Relaxed structures from a DFT study of AlF2 adsorbed on Al-terminated Al3Ti(110)

They can include metastable forms and reference structures, such as a clean host or a free molecule. Learned potentials proposed many of the starting structures, and made any amorphous part.

A slab (Al67F2Ti18), relaxed in rev-vdW-DF2 with the first 48 atoms held:
87
Lattice="10.842 0 0 -2.7105 12.9145 0 0 0 25" pbc="T T F"
Al 1.355 2.152 6
Al 4.066 2.152 6
Al 6.776 2.152 6
Al 9.487 2.152 6
Al -1.355 6.457 6
Al 1.355 6.457 6
Al 4.066 6.457 6
Al 6.776 6.457 6
Al -1.355 10.762 6
Al 1.355 10.762 6
Al 4.066 10.762 6
Al 6.776 10.762 6
Al 0 0 7.355
Ti 2.711 0 7.355
Al 5.421 0 7.355
Ti 8.132 0 7.355
Ti 0 4.305 7.355
Al 2.71 4.305 7.355
Ti 5.421 4.305 7.355
Al 8.132 4.305 7.355
Al 0 8.61 7.355
Ti 2.711 8.61 7.355
Al 5.421 8.61 7.355
Ti 8.131 8.61 7.355
Al 1.355 2.152 8.71
Al 4.066 2.152 8.71
Al 6.776 2.152 8.71
Al 9.487 2.152 8.71
Al -1.355 6.457 8.71
Al 1.355 6.457 8.71
Al 4.066 6.457 8.71
Al 6.776 6.457 8.71
Al -1.355 10.762 8.71
Al 1.355 10.762 8.71
Al 4.066 10.762 8.71
Al 6.776 10.762 8.71
Ti 0 0 10.066
Al 2.711 0 10.066
Ti 5.421 0 10.066
Al 8.132 0 10.066
Al 0 4.305 10.066
Ti 2.71 4.305 10.066
Al 5.421 4.305 10.066
Ti 8.132 4.305 10.066
Ti 0 8.61 10.066
Al 2.711 8.61 10.066
Ti 5.421 8.61 10.066
Al 8.131 8.61 10.066
Al 9.484 2.149 11.408
Al 1.349 2.151 11.408
Al 4.063 2.155 11.408
Al 6.774 2.16 11.388
Al -1.353 6.456 11.407
Al 1.357 6.454 11.408
Al 4.066 6.458 11.407
Al 6.777 6.458 11.411
Al -1.356 10.758 11.389
Al 1.356 10.76 11.405
Al 4.062 10.766 11.387
Al 6.772 10.762 11.426
Ti 8.111 0 12.804
Ti -0.005 4.298 12.789
Ti 5.413 4.311 12.784
Ti 2.714 8.609 12.778
Ti 8.143 8.613 12.787
Ti -0.009 12.912 12.78
Al 5.388 0.016 12.916
Al 8.132 12.87 12.924
Al 2.703 4.306 12.97
Al 8.124 4.303 12.977
Al 0.011 8.594 12.957
Al 5.431 8.631 12.986
Al 6.725 2.18 14.022
Al 9.499 2.157 14.043
Al -1.306 10.743 14.028
Al 4.022 10.756 14
Al 1.348 2.138 14.061
Al 4.043 2.15 14.065
Al 1.355 6.457 14.064
Al 4.069 6.459 14.058
Al 6.779 6.465 14.065
Al 9.482 6.458 14.062
Al 1.356 10.765 14.058
Al 6.863 10.685 14.168
Al 5.539 12.774 15.426
F 6.659 11.395 15.925
F 7.684 0.424 16.894

A slab (Al67F2Ti18), relaxed in rev-vdW-DF2 with the first 48 atoms held:
87
Lattice="10.842 0 0 -2.7105 12.9145 0 0 0 25" pbc="T T F"
Al 1.355 2.152 6
Al 4.066 2.152 6
Al 6.776 2.152 6
Al 9.487 2.152 6
Al -1.355 6.457 6
Al 1.355 6.457 6
Al 4.066 6.457 6
Al 6.776 6.457 6
Al -1.355 10.762 6
Al 1.355 10.762 6
Al 4.066 10.762 6
Al 6.776 10.762 6
Al 0 0 7.355
Ti 2.711 0 7.355
Al 5.421 0 7.355
Ti 8.132 0 7.355
Ti 0 4.305 7.355
Al 2.71 4.305 7.355
Ti 5.421 4.305 7.355
Al 8.132 4.305 7.355
Al 0 8.61 7.355
Ti 2.711 8.61 7.355
Al 5.421 8.61 7.355
Ti 8.131 8.61 7.355
Al 1.355 2.152 8.71
Al 4.066 2.152 8.71
Al 6.776 2.152 8.71
Al 9.487 2.152 8.71
Al -1.355 6.457 8.71
Al 1.355 6.457 8.71
Al 4.066 6.457 8.71
Al 6.776 6.457 8.71
Al -1.355 10.762 8.71
Al 1.355 10.762 8.71
Al 4.066 10.762 8.71
Al 6.776 10.762 8.71
Ti 0 0 10.066
Al 2.711 0 10.066
Ti 5.421 0 10.066
Al 8.132 0 10.066
Al 0 4.305 10.066
Ti 2.71 4.305 10.066
Al 5.421 4.305 10.066
Ti 8.132 4.305 10.066
Ti 0 8.61 10.066
Al 2.711 8.61 10.066
Ti 5.421 8.61 10.066
Al 8.131 8.61 10.066
Al 1.356 2.157 11.406
Al 4.068 2.153 11.395
Al 6.777 2.154 11.417
Al 9.491 2.156 11.386
Al 1.352 6.456 11.408
Al 4.062 6.459 11.408
Al 6.774 6.456 11.41
Al 9.484 6.458 11.407
Al -1.353 10.758 11.404
Al 1.358 10.761 11.396
Al 4.066 10.759 11.419
Al 6.78 10.76 11.383
Ti 2.723 -0.001 12.782
Ti 8.154 0.001 12.777
Ti -0.006 4.306 12.783
Ti 5.408 4.303 12.787
Ti 2.696 8.611 12.785
Ti 8.125 8.608 12.784
Al 0.034 0.002 12.892
Al 2.697 4.316 12.961
Al 8.128 4.302 12.979
Al -0.014 8.598 12.958
Al 5.417 8.613 12.983
Al 2.725 12.913 12.953
Al 9.506 2.144 14.008
Al 4.026 2.162 14.035
Al 1.316 10.75 14.036
Al 6.792 10.774 14.005
Al 1.346 2.15 14.059
Al 6.707 2.273 14.146
Al 1.347 6.459 14.063
Al 4.057 6.457 14.063
Al 6.762 6.452 14.065
Al 9.473 6.46 14.062
Al 3.994 10.639 14.148
Al -1.365 10.766 14.056
Al 7.618 0 15.264
F 6.899 1.417 16.057
F 4.191 11.503 16.064

A slab (Al67F2Ti18), relaxed in rev-vdW-DF2 with the first 48 atoms held:
87
Lattice="10.842 0 0 -2.7105 12.9145 0 0 0 25" pbc="T T F"
Al 1.355 2.152 6
Al 4.066 2.152 6
Al 6.776 2.152 6
Al 9.487 2.152 6
Al -1.355 6.457 6
Al 1.355 6.457 6
Al 4.066 6.457 6
Al 6.776 6.457 6
Al -1.355 10.762 6
Al 1.355 10.762 6
Al 4.066 10.762 6
Al 6.776 10.762 6
Al 0 0 7.355
Ti 2.711 0 7.355
Al 5.421 0 7.355
Ti 8.132 0 7.355
Ti 0 4.305 7.355
Al 2.71 4.305 7.355
Ti 5.421 4.305 7.355
Al 8.132 4.305 7.355
Al 0 8.61 7.355
Ti 2.711 8.61 7.355
Al 5.421 8.61 7.355
Ti 8.131 8.61 7.355
Al 1.355 2.152 8.71
Al 4.066 2.152 8.71
Al 6.776 2.152 8.71
Al 9.487 2.152 8.71
Al -1.355 6.457 8.71
Al 1.355 6.457 8.71
Al 4.066 6.457 8.71
Al 6.776 6.457 8.71
Al -1.355 10.762 8.71
Al 1.355 10.762 8.71
Al 4.066 10.762 8.71
Al 6.776 10.762 8.71
Ti 0 0 10.066
Al 2.711 0 10.066
Ti 5.421 0 10.066
Al 8.132 0 10.066
Al 0 4.305 10.066
Ti 2.71 4.305 10.066
Al 5.421 4.305 10.066
Ti 8.132 4.305 10.066
Ti 0 8.61 10.066
Al 2.711 8.61 10.066
Ti 5.421 8.61 10.066
Al 8.131 8.61 10.066
Al 4.067 2.148 11.387
Al 6.775 2.148 11.388
Al 1.359 2.153 11.403
Al 9.482 2.152 11.406
Al -1.357 6.461 11.402
Al 1.357 6.462 11.405
Al 4.064 6.459 11.409
Al 6.777 6.459 11.407
Al -1.356 10.765 11.41
Al 1.354 10.76 11.406
Al 4.067 10.76 11.409
Al 6.776 10.765 11.41
Ti 2.714 0.013 12.786
Ti 8.127 0.011 12.785
Ti 0 4.288 12.755
Ti 5.421 4.304 12.772
Ti 2.712 8.61 12.792
Ti 8.13 8.615 12.793
Al 2.723 4.287 12.905
Al 8.12 4.284 12.904
Al 2.709 12.894 12.947
Al 0.001 0.051 13.022
Al 0 8.596 12.99
Al 5.421 8.612 12.976
Al 4.105 2.145 14.023
Al 6.739 2.142 14.026
Al 9.458 6.464 14.05
Al 1.452 2.13 14.134
Al 9.389 2.127 14.136
Al 4.072 6.442 14.064
Al 6.771 6.443 14.061
Al 1.386 6.466 14.052
Al -1.352 10.771 14.06
Al 1.348 10.767 14.061
Al 4.069 10.77 14.064
Al 6.777 10.775 14.061
Al 0 4.037 15.328
F 1.296 2.953 15.972
F 9.544 2.956 15.973
